Relaxed surfaces of InBrCl2 (Cccm)

Miller indices refer to the conventional cell with roughly a = 7.4 Å, b = 10.4 Å, c = 23.0 Å. A slab's termination, or an adsorbate's site, needn't be the most stable one. Unless it was free, the lattice is the bulk crystal's, which may come from another functional.

A (023) slab (24 Br, 48 Cl and 24 In atoms), relaxed in r2SCAN+rVV10:
96
Lattice="7.4692 0 0 -3.7346 27.8031 0 0 0 29.365" pbc="T T F"
Cl 0.877 24.55 5.971
Cl -2.185 23.1 7.252
Cl 0.435 2.113 7.615
Br -2.466 19.38 7.946
In -0.172 24.473 8.031
Cl 3.846 1.347 8.424
Cl 5.611 8.205 8.96
In -2.032 21.453 9.169
Br -1.848 26.061 9.244
Br 1.826 25.87 9.278
In 1.846 2.718 9.353
Cl 1.631 7.626 9.488
Cl 3.102 14.563 9.635
Cl 0.179 22.559 9.632
Br 3.591 4.564 9.965
In 0.114 27.558 10.346
Cl 3.78 22.847 10.385
Br -0.043 4.329 10.475
In -0.331 8.931 10.558
Cl -0.291 13.874 10.63
Br 1.517 10.679 11.228
Cl 1.951 1.221 11.324
Cl 5.635 1.177 11.448
In 1.778 5.997 11.377
In 1.804 15.172 11.458
Cl -1.737 20.248 11.461
Br 5.351 10.692 11.576
Cl 2.06 20.033 11.566
Br 0.111 17.033 12.152
Cl 3.638 7.373 12.436
Cl -0.083 7.418 12.499
In -0.228 12.261 12.537
Br 3.76 16.757 12.496
Cl 0.067 26.267 12.541
In 3.875 21.503 12.574
Cl 3.749 26.184 12.715
Cl 1.788 13.63 13.399
Cl 1.933 4.612 13.509
In 1.992 18.426 13.518
In 1.896 27.676 13.616
Cl 5.543 4.573 13.724
Br 1.972 23.033 13.652
Br -1.793 23.135 13.656
Cl 5.597 13.744 13.776
Cl 3.832 19.885 14.519
Br -0.01 1.531 14.626
In 3.692 6.062 14.615
Cl 0.138 19.774 14.641
Br 3.744 1.39 14.739
Cl -0.138 10.95 14.724
Cl 3.637 10.839 14.846
In 3.777 24.663 14.75
Cl 1.872 16.98 15.589
Cl 1.926 26.151 15.641
In 5.574 3.048 15.749
Br 1.793 7.589 15.709
Br 5.497 7.691 15.713
In 5.477 12.298 15.847
Cl -1.933 26.113 15.856
Cl -1.788 17.094 15.966
Cl 3.72 4.54 16.65
Cl -0.067 4.457 16.824
In 3.595 9.221 16.791
In 0.228 18.463 16.828
Br 3.71 13.967 16.869
Cl 0.083 23.306 16.866
Cl 3.831 23.351 16.929
Br -0.111 13.691 17.213
Cl 5.409 10.691 17.799
Br 2.118 20.032 17.789
Cl 5.569 1.744 17.917
Cl 1.737 10.476 17.904
In -1.804 15.552 17.907
Cl 1.783 1.7 18.041
In -1.778 24.727 17.988
Br -1.517 20.046 18.137
Cl 0.291 16.85 18.735
In 0.331 21.794 18.807
Br 0.043 26.396 18.89
In -0.114 3.166 19.019
Cl 3.689 7.877 18.98
Br 3.878 26.16 19.4
Cl -0.179 8.166 19.733
Cl 4.367 16.162 19.73
Cl -1.631 23.099 19.877
In 1.888 0.203 20.012
Br 1.848 4.664 20.121
Br 5.643 4.854 20.087
In 2.032 9.272 20.196
Cl 1.858 22.519 20.405
Cl -0.112 1.574 20.941
In 0.172 6.251 21.334
Br 2.466 11.344 21.419
Cl 3.3 0.808 21.75
Cl 2.185 7.624 22.113
Cl 6.592 6.175 23.394

A (010) slab (24 Br, 48 Cl and 24 In atoms), relaxed in r2SCAN+rVV10 with the first 32 atoms held:
96
Lattice="7.4692 0 0 0 23.0078 0 0 0 27.5257" pbc="T T F"
Br 3.72 0 12.373
Cl 0.03 3.682 12.412
Cl 7.44 7.822 12.412
Br 3.749 11.504 12.373
Cl 7.44 15.186 12.412
Cl 0.03 19.326 12.412
In 1.867 1.919 12.48
Cl 3.705 3.682 12.548
Cl 3.764 7.822 12.548
In 5.602 9.585 12.48
In 5.602 13.423 12.48
Cl 3.764 15.186 12.548
Cl 3.705 19.326 12.548
In 1.867 21.089 12.48
Br 0.014 0 12.587
Br 7.455 11.504 12.587
Cl 1.914 2.062 15.011
Cl 5.555 9.442 15.011
Cl 5.555 13.566 15.011
Cl 1.914 20.946 15.011
In 3.735 3.835 15.082
Br 1.878 5.752 15.082
Br 5.591 5.752 15.082
In 3.735 7.669 15.082
In 3.735 15.339 15.082
Br 1.878 17.256 15.082
Br 5.591 17.256 15.082
In 3.735 19.173 15.082
Cl 5.555 2.062 15.153
Cl 1.914 9.442 15.153
Cl 1.914 13.566 15.153
Cl 5.555 20.946 15.153
Cl 3.967 3.482 6.407
Cl 3.503 8.022 6.407
Cl 3.503 14.986 6.407
Cl 3.967 19.526 6.407
Br 6.986 0 6.584
Br 0.483 11.504 6.584
In 5.374 1.942 7.429
Cl 7.436 3.502 7.373
Cl 0.033 8.002 7.373
In 2.095 9.562 7.429
In 2.095 13.446 7.429
Cl 0.033 15.006 7.373
Cl 7.436 19.505 7.373
In 5.374 21.066 7.429
Br 3.538 0 7.595
Br 3.931 11.504 7.595
Br 5.616 5.736 9.826
Br 1.853 5.768 9.826
Br 1.853 17.24 9.826
Br 5.616 17.272 9.826
Cl 5.631 2.035 9.892
In 0.011 3.835 9.863
In 7.458 7.669 9.863
Cl 1.838 9.469 9.892
Cl 1.838 13.539 9.892
In 7.458 15.339 9.863
In 0.011 19.173 9.863
Cl 5.631 20.973 9.892
Cl 1.825 2.064 9.961
Cl 5.644 9.44 9.961
Cl 5.644 13.568 9.961
Cl 1.825 20.944 9.961
Br 7.439 0 17.554
Cl 3.773 3.702 17.615
Cl 3.696 7.802 17.615
Br 0.031 11.504 17.554
Cl 3.696 15.206 17.615
Cl 3.773 19.306 17.615
In 5.57 1.899 17.687
Cl 0.013 3.666 17.714
Cl 7.457 7.837 17.714
In 1.9 9.605 17.687
In 1.9 13.403 17.687
Cl 7.457 15.17 17.714
Cl 0.013 19.341 17.714
In 5.57 21.109 17.687
Br 3.701 0 17.75
Br 3.768 11.504 17.75
Cl 5.631 2.031 20.178
In 0.051 3.791 20.184
In 7.418 7.713 20.184
Cl 1.838 9.473 20.178
Cl 1.838 13.535 20.178
In 7.418 15.294 20.184
In 0.051 19.217 20.184
Cl 5.631 20.977 20.178
Br 5.682 5.586 20.53
Br 1.787 5.918 20.53
Br 1.787 17.09 20.53
Br 5.682 17.422 20.53
Cl 1.598 2.378 21.186
Cl 5.871 9.126 21.186
Cl 5.871 13.882 21.186
Cl 1.598 20.63 21.186

A (021) slab (24 Br, 48 Cl and 24 In atoms), relaxed in r2SCAN+rVV10 with the first 44 atoms held:
96
Lattice="7.4692 0 0 -3.7346 23.5888 0 0 0 30.0576" pbc="T T F"
Cl 0.03 15.371 11.464
Br 1.856 5.61 11.855
Br 5.613 5.61 11.855
Cl 3.764 19.439 12.245
In 0 7.48 12.277
Cl -0.03 19.409 12.377
Cl 1.821 9.225 12.6
Cl 5.648 9.194 12.738
In -1.867 21.143 12.7
Br -0.014 23.039 13.019
Br 3.749 22.991 13.228
In 1.867 1.298 13.547
Cl 1.821 13.247 13.509
Cl -1.821 13.216 13.647
Cl 0.03 3.033 13.869
Cl 3.705 3.003 14.002
In 0 14.961 13.969
Br -1.856 16.831 14.392
Br 1.856 16.831 14.392
Cl -0.03 7.07 14.782
In 0 18.7 14.815
Cl 3.764 7.04 14.915
Cl -1.821 20.446 15.137
In 5.602 8.775 15.238
Cl 1.821 20.415 15.275
Br 3.749 10.67 15.556
Br -0.014 10.623 15.765
Cl 1.914 0.879 16.047
In -1.867 12.518 16.084
Cl 5.555 0.848 16.185
Cl -0.03 14.253 16.407
In 3.735 2.593 16.507
Cl 3.764 14.223 16.539
Br 1.878 4.463 16.93
Br 5.591 4.463 16.93
Cl 0.03 18.291 17.32
In 3.735 6.332 17.352
Cl 3.705 18.261 17.452
Cl 5.555 8.078 17.675
Cl 1.914 8.046 17.813
In 1.867 19.996 17.775
Br 3.72 21.891 18.094
Br 0.014 21.844 18.303
Cl -1.914 12.099 18.584
Cl 0.332 21.021 6.349
Br 7.014 0.801 7.383
Cl 3.791 20.831 7.364
In 1.696 22.286 7.743
Cl -2.028 14.825 7.833
Cl 3.934 4.184 7.98
Br 3.563 0.514 8.343
In 5.365 2.477 8.631
Cl 1.973 14.484 8.624
Cl 3.305 8.82 8.742
Cl -0.056 4.024 8.932
In 3.933 16.093 9.072
Br 2.068 17.972 9.058
Br -1.765 18.114 9.306
In 3.805 19.901 9.712
Cl -0.039 8.222 9.88
Cl 1.877 21.553 10.112
In 1.882 9.911 10.212
Br 0.092 11.819 10.238
Cl -1.919 21.653 10.238
Br 3.738 11.839 10.741
Cl 5.621 1.992 11.046
In 1.892 13.693 11.003
Cl 1.81 1.993 11.117
In 0.002 3.751 11.426
Cl 3.746 15.455 11.452
In 5.589 0.134 18.624
Cl 1.859 12.231 18.74
Cl 0.02 1.853 19.044
Cl 3.783 1.902 18.95
In 3.816 13.869 19.081
Br -1.802 15.702 19.43
Br 2.012 15.753 19.761
Cl -0.037 5.857 19.924
Cl 3.68 5.946 19.869
In 3.823 17.65 19.855
Cl 1.874 19.295 20.186
In 1.824 7.629 20.316
Br 0.002 9.514 20.53
Br 3.658 9.499 21.001
In 1.881 11.411 21.082
Cl 1.925 23.278 21.086
Cl -2.21 18.823 21.25
In 0.071 1.396 21.479
Cl 3.856 13.036 21.451
Cl -2.088 23.401 22.112
Br 5.665 3.041 22.222
Br 1.76 3.417 22.294
In -0.121 5.21 22.314
Cl 0.516 12.457 22.638
Cl 1.742 6.941 22.722
Cl 5.752 6.388 23.529

A (013) slab (32 Br, 64 Cl and 32 In atoms), relaxed in r2SCAN+rVV10 with the first 40 atoms held:
128
Lattice="7.4692 0 0 0 38.7812 0 0 0 26.6875" pbc="T T F"
In 0 6.102 11.8
In 5.602 9.333 11.799
In 1.867 15.798 11.802
In 0 19.03 11.801
In 3.735 25.492 11.8
In 5.602 28.724 11.799
In 1.867 35.189 11.802
In 3.735 38.42 11.801
Cl 5.648 7.211 13.186
Cl 0.03 16.899 13.181
Cl 5.555 26.601 13.186
Cl 3.705 36.29 13.181
Br 1.878 0.776 13.344
Br 5.591 0.776 13.344
Cl 1.821 7.097 13.269
Br 7.455 10.558 13.28
Cl 3.705 16.79 13.261
Br 1.856 20.167 13.344
Br 5.613 20.167 13.344
Cl 1.914 26.488 13.269
Br 3.749 29.948 13.28
Cl 0.03 36.18 13.261
Cl 0.03 4.153 13.426
Br 3.749 10.385 13.407
Cl 1.914 13.846 13.418
Cl 3.705 23.544 13.426
Br 7.455 29.776 13.407
Cl 1.821 33.236 13.418
Cl 3.705 4.044 13.507
Cl 5.555 13.732 13.502
Cl 0.03 23.434 13.507
Cl 5.648 33.122 13.502
In 3.735 1.913 14.887
In 1.867 5.144 14.886
In 5.602 11.61 14.888
In 3.735 14.841 14.888
In 0 21.304 14.887
In 1.867 24.535 14.886
In 5.602 31 14.888
In 0 34.232 14.888
Cl 0.689 4.847 6.667
Br 4.322 8.869 6.726
Cl 0.95 14.41 6.73
Br 6.31 18.622 6.705
Cl 3.046 24.238 6.667
Br 6.882 28.26 6.726
Cl 2.784 33.8 6.73
Br 4.894 38.013 6.705
Cl 5.145 2.963 7.364
Cl 4.043 12.597 7.351
Cl 6.059 22.354 7.364
Cl 7.161 31.988 7.351
In 5.31 0.742 8.58
In 7.152 3.988 8.563
In 3.938 10.389 8.6
In 2.071 13.628 8.596
In 5.894 20.133 8.58
In 4.052 23.378 8.563
In 7.266 29.78 8.6
In 1.664 33.018 8.596
Cl 0.048 1.635 9.399
Cl 3.687 21.026 9.399
Cl 1.772 11.291 9.502
Cl 1.962 30.682 9.502
Cl 3.628 1.626 10.185
Br 1.7 4.898 10.193
Cl 5.634 11.311 10.168
Br 3.783 14.832 10.156
Cl 0.107 21.017 10.185
Br 2.034 24.289 10.193
Cl 5.57 30.702 10.168
Br 7.42 34.223 10.156
Br 5.5 5.018 10.294
Br 0.125 14.489 10.32
Cl 5.627 18.207 10.316
Br 5.704 24.409 10.294
Br 3.61 33.879 10.32
Cl 5.577 37.597 10.316
Cl 7.417 8.226 10.405
Cl 3.739 8.476 10.355
Cl 1.813 17.919 10.411
Cl 3.787 27.616 10.405
Cl 7.464 27.866 10.355
Cl 1.921 37.309 10.411
Cl 1.921 3.024 16.277
Cl 7.465 12.468 16.332
Cl 3.787 12.718 16.283
Cl 1.813 22.414 16.277
Cl 3.739 31.859 16.332
Cl 7.417 32.108 16.283
Cl 5.577 2.734 16.373
Br 3.612 6.454 16.366
Br 5.709 15.924 16.39
Cl 5.627 22.124 16.373
Br 0.122 25.844 16.366
Br 5.495 35.314 16.39
Br 7.423 6.111 16.534
Cl 5.57 9.633 16.521
Br 2.038 16.046 16.497
Cl 0.108 19.315 16.501
Br 3.78 25.502 16.534
Cl 5.634 29.023 16.521
Br 1.696 35.437 16.497
Cl 3.627 38.706 16.501
Cl 1.963 9.653 17.18
Cl 1.772 29.044 17.18
Cl 3.689 19.304 17.298
Cl 0.046 38.695 17.298
In 5.306 0.809 18.11
In 1.669 7.318 18.09
In 7.268 10.555 18.087
In 4.061 16.95 18.126
In 5.898 20.199 18.11
In 2.066 26.709 18.09
In 3.935 29.946 18.087
In 7.143 36.34 18.126
Cl 7.166 8.348 19.336
Cl 6.067 17.977 19.324
Cl 4.038 27.738 19.336
Cl 5.137 37.368 19.324
Br 4.886 2.319 19.983
Cl 2.796 6.547 19.957
Br 6.888 12.075 19.961
Cl 3.067 16.071 20.02
Br 6.318 21.709 19.983
Cl 0.938 25.938 19.957
Br 4.316 31.466 19.961
Cl 0.668 35.461 20.02

A (001) slab (8 Br, 16 Cl and 8 In atoms), relaxed in r2SCAN+rVV10:
32
Lattice="6.4047 0 0 -2.0493 6.068 0 0 0 37.3478" pbc="T T F"
Br -1.01 3.036 6.646
In -1.011 3.036 9.09
Cl 1.054 1.518 9.281
Cl 3.328 4.553 9.279
Cl 4.342 1.49 10.741
Cl 0.037 4.58 10.745
In 0.012 0.001 10.984
Br 1.065 1.512 12.918
Br 3.304 4.559 12.915
In 0.004 0.001 14.84
Cl 4.329 1.451 14.991
Cl 0.034 4.619 14.991
Cl 1.121 1.437 16.615
Cl 3.241 4.632 16.614
In 3.206 0 16.757
Br 4.195 1.569 18.675
Br 0.16 4.499 18.673
In 3.199 0 20.591
Cl 1.115 1.436 20.734
Cl 3.234 4.631 20.733
Cl 4.321 1.449 22.357
Cl 0.026 4.617 22.356
In 4.351 6.067 22.508
Br 1.051 1.509 24.433
Br 3.29 4.556 24.429
In 4.344 6.067 26.364
Cl 4.319 1.488 26.603
Cl 0.013 4.578 26.607
Cl 1.028 1.515 28.069
Cl 3.301 4.55 28.067
In 5.366 3.032 28.258
Br 5.366 3.032 30.702

A (010) slab (24 Br, 48 Cl and 24 In atoms), relaxed in r2SCAN+rVV10 with the first 48 atoms held:
96
Lattice="7.4692 0 0 0 23.0078 0 0 0 30.1637" pbc="T T F"
Br 3.72 0 12.373
Cl 0.03 3.682 12.412
Cl 7.44 7.822 12.412
Br 3.749 11.504 12.373
Cl 7.44 15.186 12.412
Cl 0.03 19.326 12.412
In 1.867 1.919 12.48
Cl 3.705 3.682 12.548
Cl 3.764 7.822 12.548
In 5.602 9.585 12.48
In 5.602 13.423 12.48
Cl 3.764 15.186 12.548
Cl 3.705 19.326 12.548
In 1.867 21.089 12.48
Br 0.014 0 12.587
Br 7.455 11.504 12.587
Cl 1.914 2.062 15.011
Cl 5.555 9.442 15.011
Cl 5.555 13.566 15.011
Cl 1.914 20.946 15.011
In 3.735 3.835 15.082
Br 1.878 5.752 15.082
Br 5.591 5.752 15.082
In 3.735 7.669 15.082
In 3.735 15.339 15.082
Br 1.878 17.256 15.082
Br 5.591 17.256 15.082
In 3.735 19.173 15.082
Cl 5.555 2.062 15.153
Cl 1.914 9.442 15.153
Cl 1.914 13.566 15.153
Cl 5.555 20.946 15.153
Br 7.455 0 17.576
Cl 3.764 3.682 17.616
Cl 3.705 7.822 17.616
Br 0.014 11.504 17.576
Cl 3.705 15.186 17.616
Cl 3.764 19.326 17.616
In 5.602 1.919 17.683
In 1.867 9.585 17.683
In 1.867 13.423 17.683
In 5.602 21.089 17.683
Br 3.749 0 17.791
Cl 7.44 3.682 17.751
Cl 0.03 7.822 17.751
Br 3.72 11.504 17.791
Cl 0.03 15.186 17.751
Cl 7.44 19.326 17.751
Cl 4.06 3.448 6.303
Cl 4.06 19.56 6.303
Br 7.07 0 6.588
In 5.45 1.943 7.397
Cl 0.056 3.469 7.351
Cl 0.056 19.538 7.351
In 5.45 21.065 7.397
Br 3.618 0 7.598
Cl 1.508 9.153 8.822
Cl 1.508 13.855 8.822
Br 5.735 5.828 9.605
Br 5.735 17.18 9.605
In 0.073 3.839 9.849
In 0.073 19.169 9.849
Cl 5.625 2.123 9.867
Br 1.912 5.71 9.869
In 0.068 7.714 9.935
In 0.068 15.294 9.935
Br 1.912 17.298 9.869
Cl 5.625 20.884 9.867
Cl 1.822 2.008 9.963
Cl 5.6 9.401 9.972
Cl 5.6 13.607 9.972
Cl 1.822 21 9.963
Cl 5.6 2.103 20.191
In 0.068 3.79 20.229
Cl 1.822 9.496 20.2
Cl 1.822 13.512 20.2
In 0.068 19.218 20.229
Cl 5.6 20.905 20.191
Br 1.912 5.794 20.295
In 0.073 7.665 20.315
Cl 5.625 9.381 20.296
Cl 5.625 13.627 20.296
In 0.073 15.343 20.315
Br 1.912 17.214 20.295
Br 5.735 5.676 20.558
Br 5.735 17.332 20.558
Cl 1.508 2.351 21.342
Cl 1.508 20.657 21.342
Br 3.618 11.504 22.565
Cl 0.056 8.035 22.812
In 5.45 9.561 22.766
In 5.45 13.446 22.766
Cl 0.056 14.973 22.812
Br 7.07 11.504 23.576
Cl 4.06 8.056 23.861
Cl 4.06 14.952 23.861

A (111) slab (24 Br, 48 Cl and 24 In atoms), relaxed in r2SCAN+rVV10 with the first 42 atoms held:
96
Lattice="6.4047 0 0 2.0493 23.7945 0 0 0 33.8308" pbc="T T F"
Cl 1.045 3.929 13.037
In 4.099 21.634 13.004
Cl 2.023 17.408 13.392
Cl 4.09 5.491 13.469
Br 0.967 7.494 13.99
Br 5.181 19.396 13.973
Cl 2.058 21.399 14.495
Cl 4.125 9.481 14.571
Cl 5.103 22.961 14.926
In 2.049 5.256 14.96
Cl 7.335 11.044 14.999
Br 4.258 13.071 15.399
Br 6.262 1.142 15.52
In 2.049 8.963 15.937
Cl 3.054 3.153 15.978
Cl 7.335 15.031 16.051
Cl 6.413 4.725 16.373
In 5.252 10.816 16.426
Cl 4.125 16.602 16.449
In 3.074 22.713 16.426
Br 3.132 6.725 16.907
Br 7.372 18.617 16.924
In 1.025 2.629 17.405
Cl 6.378 8.74 17.382
In 5.252 14.526 17.405
Cl 4.09 20.617 17.458
Cl 3.168 10.311 17.78
In 2.049 16.379 17.893
Cl 7.45 22.189 17.853
Br 2.192 0.406 18.311
Br 6.245 12.271 18.432
Cl 3.168 14.298 18.832
Cl 5.4 2.381 18.905
In 2.049 20.086 18.871
Cl 2.041 3.943 19.336
Cl 6.378 15.861 19.26
Br 3.132 17.848 19.841
Br 5.322 5.946 19.858
Cl 2.076 7.934 20.439
Cl 6.413 19.851 20.362
In 6.405 3.708 20.827
Cl 3.054 21.413 20.793
Cl 5.33 6.408 7.167
Br 2.991 9.062 8.18
Cl 6.256 23.784 8.584
Cl 6.156 11.067 8.715
Cl 2.956 12.642 9.145
In 4.24 6.868 9.164
Br 6.274 14.638 9.542
Br 1.909 2.671 9.695
In 4.073 10.561 10.066
Cl 5.138 4.691 10.212
Cl 2.971 16.582 10.185
Cl 2.108 6.24 10.319
In 3.217 0.486 10.623
In 7.283 12.392 10.571
Cl 6.167 18.16 10.584
Br 5.258 8.332 11.057
Br 3.012 20.165 11.056
In 3.071 4.178 11.525
Cl 2.025 10.325 11.541
In 7.291 16.089 11.536
Cl 6.18 22.125 11.69
Cl 3.14 23.687 11.809
Cl 5.203 11.876 11.926
In 4.095 17.93 12.025
Br 4.324 1.959 12.458
Br 1.872 13.836 12.577
Cl 5.213 15.854 12.971
Cl 5.29 9.488 20.86
Br 2.227 11.506 21.254
Br 6.179 23.383 21.373
In 6.409 7.412 21.806
Cl 5.301 13.466 21.905
Cl 0.958 1.655 22.022
Cl 4.324 3.217 22.141
In 3.212 9.253 22.295
Cl 2.073 15.017 22.29
In 7.432 21.164 22.306
Br 1.087 5.177 22.775
Br 5.245 17.01 22.773
In 5.237 1.061 23.208
Cl 4.336 7.182 23.247
In 3.221 12.95 23.259
Cl 1.991 19.101 23.512
Cl 1.127 8.76 23.646
Cl 5.366 20.651 23.619
In 6.43 14.781 23.765
Br 2.189 22.671 24.136
Br 4.229 10.704 24.288
Cl 1.143 12.7 24.686
In 6.264 18.474 24.667
Cl 4.347 14.275 25.116
Cl 4.247 1.558 25.247
Br 7.512 16.28 25.651
Cl 5.173 18.934 26.664

A (110) slab (24 Br, 48 Cl and 24 In atoms), relaxed in r2SCAN+rVV10 with the first 44 atoms held:
96
Lattice="6.4047 0 0 0 23.0078 0 0 0 32.6104" pbc="T T F"
Cl 4.364 3.682 13.238
Br 1.082 5.752 13.245
Cl 4.329 7.822 13.19
Cl 1.119 9.442 13.174
Cl 1.119 13.566 13.174
Cl 4.329 15.186 13.19
Br 1.082 17.256 13.245
Cl 4.364 19.326 13.238
Br 4.212 0 13.327
Cl 1.004 2.062 13.257
Br 4.196 11.504 13.304
Cl 1.004 20.946 13.257
In 5.38 1.919 14.77
In 5.38 21.089 14.77
Br 0.143 0 16.213
Br 0.159 11.504 16.236
Cl 3.351 2.062 16.284
Cl 6.396 3.682 16.303
Br 3.273 5.752 16.296
Br 3.273 17.256 16.296
Cl 6.396 19.326 16.303
Cl 3.351 20.946 16.284
Cl 0.026 7.822 16.351
Cl 3.236 9.442 16.366
Cl 3.236 13.566 16.366
Cl 0.026 15.186 16.351
In 4.355 3.835 17.804
In 4.355 7.669 17.804
In 1.153 9.585 17.804
In 1.153 13.423 17.804
In 4.355 15.339 17.804
In 4.355 19.173 17.804
Cl 5.475 9.442 19.242
Cl 5.475 13.566 19.242
Cl 5.36 2.062 19.325
Cl 2.314 3.682 19.306
Br 5.438 5.752 19.313
Cl 2.28 7.822 19.258
Cl 2.28 15.186 19.258
Br 5.438 17.256 19.313
Cl 2.314 19.326 19.306
Cl 5.36 20.946 19.325
Br 2.163 0 19.395
Br 2.147 11.504 19.372
Cl 1.505 3.191 6.795
Cl 1.505 19.817 6.795
Br 6.022 0 7.305
In 0.939 1.917 8.644
In 0.939 21.091 8.644
Br 2.435 0 9.678
Cl 5.386 2.099 10.165
Br 5.329 5.745 10.221
Br 2.196 11.504 10.171
Br 5.329 17.263 10.221
Cl 5.386 20.909 10.165
Cl 2.043 3.594 10.286
Cl 2.072 7.822 10.287
Cl 5.28 9.44 10.297
Cl 5.28 13.568 10.297
Cl 2.072 15.185 10.287
Cl 2.043 19.413 10.286
In 0.013 3.85 11.744
In 6.402 7.672 11.733
In 3.199 9.587 11.734
In 3.199 13.421 11.734
In 6.402 15.335 11.733
In 0.013 19.158 11.744
In 3.323 1.908 20.839
In 3.323 21.1 20.839
Br 4.491 0 22.289
Cl 1.261 2.064 22.254
Br 4.547 11.504 22.277
Cl 1.261 20.944 22.254
Br 1.141 5.786 22.373
Cl 4.382 7.842 22.395
Cl 1.206 9.435 22.415
Cl 1.206 13.573 22.415
Cl 4.382 15.166 22.395
Br 1.141 17.222 22.373
Cl 4.297 3.587 22.537
Cl 4.297 19.421 22.537
In 2.17 3.887 23.824
In 2.17 19.121 23.824
In 2.335 7.693 23.886
In 5.532 9.593 23.855
In 5.532 13.415 23.855
In 2.335 15.314 23.886
Br 3.415 5.77 25.331
Cl 0.252 7.846 25.322
Cl 3.454 9.48 25.297
Cl 3.454 13.528 25.297
Cl 0.252 15.161 25.322
Br 3.415 17.238 25.331
Br 0.146 11.504 25.413
Cl 1.14 2.899 25.655
Cl 1.14 20.109 25.655
